Relaxed structures: amorphous Sr40Al30Si30 oxide

A learned potential made each cell by melting and quenching, and DFT then relaxed it at 0 K.

A cell of the glass, with its volume free (Al12O58Si12Sr16), relaxed in r2SCAN+rVV10:
98
Lattice="11.1576 0 0 0 11.1576 0 0 0 11.1576" pbc="T T T"
O 10.507 0.618 0.096
Sr 8.105 4.493 0.166
O 4.71 5.656 0.354
Al 10.257 2.297 0.614
O 5.808 3.13 0.828
Sr 7.882 11.135 0.769
Sr 1.774 4.871 1.001
Si 10.6 6.927 1.06
O 1.049 7.224 1.091
O 2.543 10.802 1.099
O 8.657 2.434 1.23
O 10.272 5.352 1.259
Si 5.129 4.497 1.439
Sr 0.328 9.709 1.421
Sr 3.376 8.461 1.815
O 5.682 9.259 1.876
O 0.241 2.507 1.981
O 6.463 5.045 2.197
O 9.85 7.896 2.22
O 3.803 4.058 2.287
Sr 6.895 7.32 2.73
Sr 3.261 1.477 2.81
O 6.792 0.233 2.988
Sr 7.133 2.637 3.213
O 10.289 10.842 3.203
Al 10.833 1.396 3.328
Si 5.745 10.156 3.251
Sr 10.256 4.435 3.514
O 1.454 9.065 3.623
O 3.328 6.956 3.756
O 4.279 10.642 3.753
Al 10.158 7.501 3.921
O 9.411 2.163 4.005
O 0.389 6.451 3.952
O 1.196 0.795 4.079
O 8.756 6.474 4.172
Al 1.796 7.448 4.384
O 6.446 9.166 4.377
Al 0.444 10.298 4.376
O 5.045 2.557 4.658
Sr 4.13 4.879 4.721
O 6.272 6.053 4.816
Sr 8.303 10.693 4.934
O 8.272 4.14 5.125
O 10.287 8.852 5.056
Si 7.777 5.665 5.239
O 10.931 3.469 5.633
Al 9.153 2.621 5.81
O 7.271 1.788 5.973
Si 5.709 2.324 6.132
O 1.534 7.625 6.132
Sr 3.364 10.905 6.071
O 9.774 0.928 6.188
O 0.796 10.316 6.244
O 2.344 4.245 6.36
Sr 5.842 7.935 6.367
Si 1.067 3.31 6.543
Al 0.178 8.652 6.518
O 7.997 6.363 6.67
O 1.503 1.73 6.792
O 5.817 3.867 6.842
Al 0.117 0.639 6.935
O 4.765 1.431 7.088
O 7.378 9.686 7.386
O 4.096 9.11 7.597
O 9.192 3.035 7.689
O 10.691 8.148 8.014
O 0.607 3.663 8.133
Sr 1.26 6.22 8.152
Sr 8.057 0.879 8.256
Al 8.454 6.058 8.284
Si 5.866 4.471 8.358
O 4.924 5.797 8.424
O 10.668 0.558 8.567
Sr 2.986 2.753 8.681
Si 10.222 3.741 8.704
O 9.985 5.361 8.729
Si 7.447 9.057 8.865
O 7.323 4.877 8.961
O 8.206 7.617 8.982
Si 4.342 8.987 9.175
O 5.238 3.354 9.345
Al 9.951 8.592 9.548
O 5.963 8.87 9.501
O 8.577 9.866 9.763
Si 0.161 0.085 9.937
O 1.692 0.708 9.937
O 2.553 5.022 9.872
Al 3.992 6.011 9.939
O 3.609 7.729 9.915
O 3.825 10.318 9.948
O 0.178 9.649 10.116
O 6.747 1.053 10.238
O 10.234 3.219 10.247
Al 5.503 2.14 10.589
Si 3 0.206 10.83
O 3.849 1.586 10.931
O 9.937 7.463 10.864

A cell of the glass, with its volume free (Al12O58Si12Sr16), relaxed in r2SCAN+rVV10:
98
Lattice="11.3312 0 0 0 11.3312 0 0 0 11.3312" pbc="T T T"
O 4.228 6.369 0.245
O 10.164 1.955 0.385
Al 9.232 3.522 0.492
O 4.989 2.543 0.626
Sr 6.01 4.747 0.705
O 2.209 2.288 0.781
Si 3.671 1.675 0.947
O 10.296 4.831 0.894
O 8.885 7.295 0.922
O 1.181 6.783 0.984
Sr 1.437 4.423 1.38
O 4.558 9.903 1.414
O 8.483 11.243 1.452
Si 9.286 1.289 1.645
O 8.234 2.627 1.659
Sr 3.042 7.851 1.913
O 6.609 8.548 1.908
Al 7.83 7.425 2.308
O 3.956 1.099 2.486
O 7.541 5.701 2.602
Sr 10.581 6.561 2.689
Si 5.555 9.499 2.703
Sr 6.376 1.79 2.844
O 10.072 1.17 3.051
O 5.433 4.443 3.142
O 3.1 5.924 3.509
O 6.256 10.749 3.466
O 2.842 3.09 3.681
O 0.736 4.883 3.741
O 4.58 8.724 3.742
O 8.634 8.048 3.774
Si 6.824 4.977 3.882
Si 3.472 1.603 3.976
Al 3.909 4.465 4.003
O 1.086 7.568 3.984
Sr 8.675 10.601 4.013
Sr 0.402 2.311 4.303
Si 1.649 6.084 4.348
O 7.424 3.598 4.472
O 2.551 0.56 4.715
O 4.807 1.889 4.919
O 9.652 5.823 4.974
O 6.775 6.147 5.031
Al 8.374 6.982 5.187
Sr 4.791 10.522 5.598
O 4.348 4.606 5.66
Sr 4.452 7.15 5.837
O 1.997 6.084 5.926
O 8.05 1.415 5.957
O 6.46 8.908 6.091
O 0.217 0.904 6.227
Al 7.62 3.126 6.162
Al 4.673 3.048 6.359
Al 10.076 4.92 6.41
Sr 0.765 8.162 6.405
O 11.039 3.412 6.468
O 8.621 10.386 6.749
O 8.611 7.691 6.822
O 8.569 4.298 7.022
O 3.042 8.915 7.116
Si 7.693 9.025 7.105
O 6.197 3.152 7.185
Sr 2.398 0.432 7.304
Si 8.429 0.616 7.329
Si 11.081 1.965 7.334
O 3.474 2.617 7.509
O 10.873 6.071 7.453
Sr 1.809 4.421 7.777
O 9.692 1.39 7.994
O 4.792 11.205 7.99
O 10.625 8.693 8.443
O 7.342 0.617 8.515
O 0.786 2.223 8.544
Sr 7.019 5.328 8.529
Al 9.997 7.044 8.619
O 7.168 9.221 8.626
O 4.016 6.931 8.824
Al 3.176 8.523 8.827
Al 6.175 10.664 8.847
O 1.222 10.542 8.899
Sr 5.143 2.155 9.274
Si 0.341 9.362 9.509
O 8.521 6.865 9.556
O 1.53 8.113 9.61
O 4.935 4.639 9.726
O 2.279 5.409 10.073
Si 3.903 5.854 10.075
O 10.833 6.364 10.097
O 3.833 9.302 10.246
Sr 0.725 0.9 10.612
Al 1.115 6.679 10.608
O 6.019 10.736 10.614
O 8.197 4.523 10.794
O 10.935 9.827 10.851
Al 9.31 6.025 11.023
Sr 8.448 9.453 11.006
O 3.637 0.419 11.188
Si 4.545 10.37 11.178

A cell of the glass, with its volume free (Al12O58Si12Sr16), relaxed in r2SCAN+rVV10:
98
Lattice="11.1336 0 0 0 11.1336 0 0 0 11.1336" pbc="T T T"
O 6.834 4.16 0.006
O 0.179 6.131 0.55
Sr 5.429 6.647 0.454
O 1.777 3.681 0.632
Si 3.36 9.073 0.592
O 4.294 2.85 0.659
Si 3.326 4.2 0.741
O 3.656 10.662 0.681
Al 0.178 4.442 0.775
O 1.681 8.903 0.802
Al 8.309 4.048 0.854
O 10.514 1.496 1.131
O 8.62 5.719 1.246
Sr 10.084 8.122 1.269
Sr 1.431 0.26 1.485
O 3.729 8.126 1.884
O 3.793 5.064 2.011
O 7.291 7.669 2.137
O 8.362 2.952 2.247
Sr 5.237 0.839 2.253
Si 9.962 2.392 2.35
O 10.826 3.76 2.396
Al 1.961 8.375 2.544
O 5.831 9.794 2.519
Si 8.093 6.32 2.668
O 8.548 9.95 2.732
Si 7.169 9.108 3
O 0.241 9.364 2.976
O 1.76 6.826 3.237
O 7.081 5.224 3.282
Al 3.136 5.751 3.467
O 9.945 1.427 3.605
O 9.318 6.82 3.566
O 2.484 9.648 3.737
Al 8.745 0.147 3.896
O 7.267 1.134 3.868
Al 7.477 2.872 3.944
Sr 0.052 5.364 4.138
O 4.57 6.283 4.347
Si 0.96 9.994 4.307
O 5.678 3.408 4.356
O 2.338 4.542 4.394
Sr 4.55 8.73 4.444
O 4.428 0.971 4.607
Al 5.908 5.238 4.6
O 7.043 8.759 4.59
O 1.026 0.406 4.655
O 8.574 3.493 5.141
Si 4.836 2.315 5.376
O 9.153 10.767 5.501
Sr 9.16 8.234 5.638
O 0.552 9.098 5.644
Sr 10.559 1.719 5.975
Al 2.522 4.353 6.081
O 6.714 5.541 6.108
O 3.536 2.879 6.199
O 2.927 8.098 6.17
O 0.573 6.646 6.296
Sr 2.886 0.025 6.413
Sr 6.821 10.758 6.355
O 6.002 2.032 6.463
O 0.711 4.069 6.495
Al 8.113 4.538 6.481
Si 1.422 8.038 6.628
O 9.543 5.532 6.842
Si 0.016 5.378 7.226
O 4.83 9.799 7.186
O 3.088 5.365 7.372
O 0.618 0.427 7.611
Sr 4.784 7.194 7.561
O 8.152 9.004 7.848
Al 6.559 2.53 8.025
O 7.869 3.674 7.983
O 1.112 8.41 8.162
O 6.985 0.87 8.537
Sr 10.406 9.857 8.656
O 0.173 5.487 8.794
O 2.812 1.013 8.854
Sr 2.943 3.526 8.903
Si 1.211 0.984 9.01
O 5.276 2.908 9.117
O 0.513 2.45 9.346
Si 7.753 8.59 9.379
Sr 4.66 10.665 9.415
Sr 8.951 5.653 9.517
O 6.701 7.368 9.497
Si 7.531 0.48 10.016
O 9.088 0.838 10.025
Sr 1.756 6.88 10.004
O 9.162 8.185 10.122
O 7.197 9.999 10.154
O 0.559 0.189 10.291
O 3.897 8.399 10.357
Al 10.427 1.856 10.529
O 3.622 5.171 10.592
Al 5.735 2.869 10.773
O 9.813 3.636 11.041
O 6.565 1.282 11.082

A cell of the glass, with its volume free (Al12O58Si12Sr16), relaxed in r2SCAN+rVV10:
98
Lattice="11.2907 0 0 0 11.2907 0 0 0 11.2907" pbc="T T T"
Sr 11.235 1.385 0.136
O 1.279 7.695 0.118
Sr 3.661 11.091 0.278
Al 3.062 7.663 0.424
O 9.22 0.217 0.675
O 6.255 10.559 0.708
O 1.911 2.903 0.939
O 3.314 6.021 0.975
Si 9.545 10.01 1.046
Sr 4.429 3.715 1.117
Al 10.277 4.728 1.349
O 9.79 6.383 1.294
O 11.092 9.874 1.508
Al 1.042 8.663 1.602
O 2.823 9.031 1.6
O 6.762 4.897 1.746
O 6.778 2.299 1.919
Si 6.763 9.965 2.115
O 9.096 3.736 2.166
O 8.392 9.525 2.185
Si 1.261 3.027 2.404
O 0.371 4.441 2.445
O 5.997 8.62 2.531
Si 7.507 3.624 2.558
O 4.008 0.655 2.692
Sr 7.806 7.013 2.703
O 0.27 1.809 2.835
Al 5.659 1.304 2.868
Sr 2.393 5.762 3.109
O 0.856 7.865 3.139
O 6.572 11.13 3.286
O 2.437 3.226 3.531
Sr 3.999 9.398 3.719
O 5.028 2.568 3.896
Al 3.415 1.788 4.12
O 7.519 3.657 4.163
Al 0.389 1.175 4.512
Sr 9.898 4.083 4.536
O 2.04 0.53 4.579
O 2.822 7.439 4.74
Si 1.261 7.8 4.73
O 8.674 6.24 4.763
O 10.53 11.219 5.04
O 0.287 6.566 5.23
Sr 7.917 10.566 5.191
O 9.639 8.784 5.317
O 0.926 9.176 5.541
O 0.075 2.504 5.629
Al 9.935 7.076 5.578
O 6.03 8.736 5.605
Si 10.771 9.841 5.905
O 3.619 1.821 5.976
Sr 6.01 2.976 6.08
O 3.772 10.128 6.106
Al 2.771 0.272 6.217
Sr 7.059 6.725 6.617
Si 5.154 9.543 6.694
O 7.953 1.19 6.799
Sr 1.901 3.504 7.037
O 6.031 10.885 6.973
O 9.627 6.653 7.246
O 1.507 0.339 7.411
O 5.801 5 7.402
O 10.427 10.096 7.438
Sr 10.304 1.271 7.588
Si 6.935 0.592 7.924
O 0.628 5.321 8.146
O 5.066 8.59 8.056
O 6.023 1.846 8.441
Si 10.416 5.8 8.388
O 2.377 8.669 8.396
O 9.497 4.44 8.597
Al 4.814 5.008 8.83
O 3.725 3.603 8.857
O 3.692 6.369 8.855
Si 3.689 7.99 8.891
O 3.482 0.725 9.044
Si 1.858 0.783 8.957
O 1.157 2.251 9.088
O 7.476 10.994 9.129
Sr 0.303 8.987 9.338
Al 4.521 2.102 9.353
O 10.299 6.729 9.722
O 9.506 2.05 9.753
Si 9.434 3.618 10.006
O 1.289 11.12 10.148
Sr 6.667 8.997 10.192
Sr 1.763 4.837 10.296
O 5.492 4.923 10.443
O 4.115 8.4 10.465
O 8.068 3.964 10.784
Sr 7.364 1.378 10.963
O 4.874 1.884 11.034
O 10.666 4.062 11.043
O 7.611 6.834 10.997
Al 9.344 7.171 11.096
O 9.33 8.934 11.101
Al 6.966 5.227 11.235

A cell of the glass, with its volume free (Al12O58Si12Sr16), relaxed in r2SCAN+rVV10:
98
Lattice="11.4389 0 0 0 11.4389 0 0 0 11.4389" pbc="T T T"
O 0.39 10.206 0.027
Al 0.713 5.917 0.307
Si 6.502 7.763 0.31
Sr 9.835 8.948 0.41
O 10.447 2.024 0.51
O 4.213 4.33 0.497
O 5.014 7.136 0.461
O 2.285 6.472 0.783
O 7.682 6.771 0.761
O 0.408 4.255 0.9
O 10.842 6.86 0.944
Sr 6.519 4.412 1.033
Sr 3.687 9.395 1.014
O 6.564 9.171 1.13
Si 10.562 3.364 1.424
O 9.174 4.187 1.403
O 1.486 0.673 1.536
Si 0.725 10.665 1.531
Sr 2.551 3.267 1.784
O 10.648 10.858 2.34
O 1.575 9.581 2.384
O 11.04 2.896 2.935
Sr 8.934 6.283 2.851
Al 6.607 9.319 2.903
Sr 0.763 7.309 3.091
O 9.987 8.471 3.103
O 4.975 9.926 3.209
O 6.688 5.119 3.347
O 8.081 10.308 3.255
Si 9.695 10.004 3.425
O 6.829 7.724 3.587
O 2.458 4.725 3.736
Sr 0.786 0.903 3.925
O 3.051 2.226 3.981
O 10.831 5.361 4.031
Si 6.17 6.388 4.239
O 4.523 6.494 4.181
Si 10.816 3.8 4.347
Si 3.251 5.693 4.753
Al 4.431 9.953 4.868
O 10.123 10.602 4.89
O 9.461 3.224 5.023
Al 4.201 1.576 5.135
O 5.882 1.751 5.105
O 0.619 3.148 5.239
Al 2.368 3.4 5.179
O 2.086 6.759 5.153
Sr 7.159 3.715 5.405
Sr 7.579 0.056 5.499
O 3.6 11.401 5.451
O 3.283 8.943 5.646
O 6.675 6.087 5.737
O 0.587 8.669 5.842
O 5.922 9.79 5.752
O 3.483 4.64 5.987
Si 2.077 8.067 6.122
Al 11.213 10.184 6.243
O 0.848 0.128 6.266
O 3.006 2.137 6.523
Al 2.478 0.424 6.787
Sr 10.134 2.645 7.254
Al 5.761 9.116 7.33
O 8.431 0.595 7.608
O 0.111 4.742 7.674
O 2.093 7.593 7.671
O 4.881 7.68 7.727
O 10.44 9.857 7.75
O 7.905 3.833 7.795
O 7.443 8.729 7.775
Sr 11.131 7.212 7.939
Sr 6.731 6.233 8.069
O 5.128 10.385 8.391
O 2.649 11.26 8.421
Sr 3.629 3.785 8.465
Al 9.519 11.091 8.568
Al 3.494 7.511 8.757
O 5.75 2.668 8.936
Si 7.173 3.401 9.188
Si 0.364 4.312 9.202
Si 8.034 8.713 9.27
Si 3.772 10.447 9.317
O 10.472 0.879 9.394
O 1.535 3.242 9.515
O 9.209 7.623 9.455
O 3.652 6.021 9.64
Sr 6.47 0.464 9.697
O 10.357 3.629 9.668
O 3.318 8.951 9.772
O 8.517 10.184 9.806
O 0.403 5.757 10.014
O 7.032 4.775 10.06
O 8.025 2.334 10.177
O 6.753 8.191 10.171
Sr 1.29 0.84 10.411
Al 9.758 2.137 10.371
O 4.062 11.283 10.668
Sr 9.272 5.581 10.776
Al 3.768 5.927 11.411

A cell of the glass, with its volume free (Al12O58Si12Sr16), relaxed in r2SCAN+rVV10:
98
Lattice="11.1207 0 0 0 11.1207 0 0 0 11.1207" pbc="T T T"
O 3.42 8.613 0.083
Sr 10.457 3.616 0.189
O 9.744 9.718 0.162
Si 8.815 0.014 0.297
O 6.881 6.384 0.377
O 2.366 6.348 0.693
Si 7.348 4.851 0.839
O 3.451 0.192 1.067
Si 10.897 8.993 1.172
O 8.819 4.829 1.442
Al 3.712 9.601 1.545
Sr 5.938 0.922 1.643
Sr 7.689 8.407 1.647
O 5.474 9.612 1.643
O 6.223 4.238 1.839
Sr 4.853 6.301 1.948
O 0.678 10.124 1.867
O 8.34 11.077 1.866
O 0.669 4.298 1.989
O 10.117 7.919 2.021
Al 1.962 5.423 2.122
Sr 2.242 2.386 2.303
O 3.355 4.515 2.609
Sr 10.196 5.729 3.143
O 3.163 8.879 3.125
Al 8.782 0.492 3.469
O 1.661 6.485 3.534
O 4.409 1.205 3.561
O 8.915 2.23 3.588
O 6.777 7.661 3.624
Al 0.686 10.411 3.587
O 1.864 0.494 4.008
O 10.246 10.968 4.031
Sr 6.225 3.61 4.125
Sr 5.293 9.938 4.205
Al 2.157 7.972 4.316
O 7.301 0.163 4.365
O 5.194 5.785 4.419
Si 3.247 1.111 4.729
O 0.709 8.965 4.677
O 8.669 4.297 4.909
Si 9.417 2.832 5.034
Sr 3.041 4.957 5.005
Si 6.165 6.976 4.953
O 2.859 2.614 5.166
O 9.912 6.746 5.314
O 10.954 2.835 5.45
O 5.303 8.152 5.694
Al 10.575 8.245 5.844
O 3.682 0.034 5.855
Al 7.265 0.832 5.969
Al 8.739 5.674 5.988
O 2.68 7.423 6.034
O 5.975 2.006 6.057
O 7.177 6.395 6.073
O 8.712 1.825 6.192
Sr 10.864 0.319 6.326
O 9.269 9.343 6.323
Al 4.111 8.085 6.944
O 5.007 4.237 7.016
Si 5.195 2.611 7.336
O 0.373 8.011 7.3
O 7.27 10.845 7.329
Sr 1.531 2.99 7.372
O 8.835 4.948 7.574
O 2.755 5.249 7.592
O 0.327 5.365 7.585
Al 1.545 6.693 7.603
Al 3.276 0.116 7.682
O 3.815 1.918 7.715
Si 8.491 9.794 7.701
O 1.541 0.49 7.774
O 3.968 9.546 7.827
O 4.822 6.808 8.007
Si 4.273 5.279 8.108
Si 10.214 4.777 8.447
O 9.658 10.659 8.486
O 6.168 2.517 8.634
O 7.927 8.559 8.614
O 10.503 3.21 8.794
Sr 8.461 1.785 8.87
Sr 7.173 6.17 8.929
O 2.038 7.233 9.253
Sr 10.284 7.948 9.324
O 3.584 0.159 9.587
O 4.715 4.729 9.564
Sr 5.5 9.693 9.672
O 9.906 5.637 9.79
Sr 0.653 0.085 9.928
Al 5.616 3.321 10.106
O 7.228 3.881 10.591
O 7.42 11.111 10.607
Si 3.391 1.156 10.833
Si 2.214 7.589 10.803
O 1.974 1.927 10.901
O 9.772 1.235 11.012
O 4.686 2.17 11.043
O 0.774 8.405 11.111
